Computed properties of Fr2ZnCdAs2 (P-6m2)

Fr2ZnCdAs2 was built from FrZnAs (P-6m2; itself a constructed crystal) by making a 1 + 1 superlattice of Zn and Cd (0001) planes (on the ordered crystal's own axes).

Structure relaxed by r2SCAN in our DFT code. Relaxed separately: PBEsol (our DFT code), the machine-learned potential PET-MAD-S 1.6 and the hybrid HSE06 (our DFT code).

Computing times, on virtual CPUs of a shared AMD EPYC server
Method | k-points | One run
r2SCAN (our DFT code) | 7×7×2 | 50 s on 1 CPU
r2SCAN (VASP) | 7×7×2 | not given
PBEsol (our DFT code) | 7×7×2 | 34 s on 1 CPU
r2SCAN+SOC (our DFT code) | 7×7×2 | 71 s on 2 CPUs
r2SCAN-L (VASP) | 7×7×2 | not given
HSE06 (our DFT code) | 7×7×2 | 60 s on 4 CPUs
HSE12s (our DFT code) | 7×7×2 | 59 s on 4 CPUs
PET-MAD-S 1.6 | n/a | under 1 s on 1 CPU
One run is the wall time to compute the 6-atom cell from scratch, at fixed geometry with those k-points, plus any analysis of its bands, orbitals and charges, which differs between methods.

{"space_group": "P-6m2 (No. 187)", "abc_angstrom": [4.442, 4.442, 12.043], "angles": [90, 90, 120], "sites": [["Cd", "1c", 0.3333, 0.6667, 0], ["Zn", "1d", 0.3333, 0.6667, 0.5], ["As", "1e", 0.6667, 0.3333, 0], ["As", "1f", 0.6667, 0.3333, 0.5], ["Fr", "2g", 0, 0, 0.253]]}

Property | r2SCAN | PBEsol | PET-MAD-S 1.6 | HSE06
Formation energy (eV/atom) | −0.471 | −0.319 | −0.476 | −0.411
Volume per atom (Å³) | 34.29 | 32.98 | 34.35 | 34.58
Bulk modulus (GPa) | 29 | 30 | 30 | 28
Shear modulus (GPa) | 17 | 16 | 16 | 17
Debye temperature from elasticity (K) | 167 | 164 | 164 | 166

It has no band gap in r2SCAN.

At 0 K, PBEsol finds no imaginary vibration at the zone centre, though PET-MAD-S 1.6 finds a vibration that is very soft or unstable.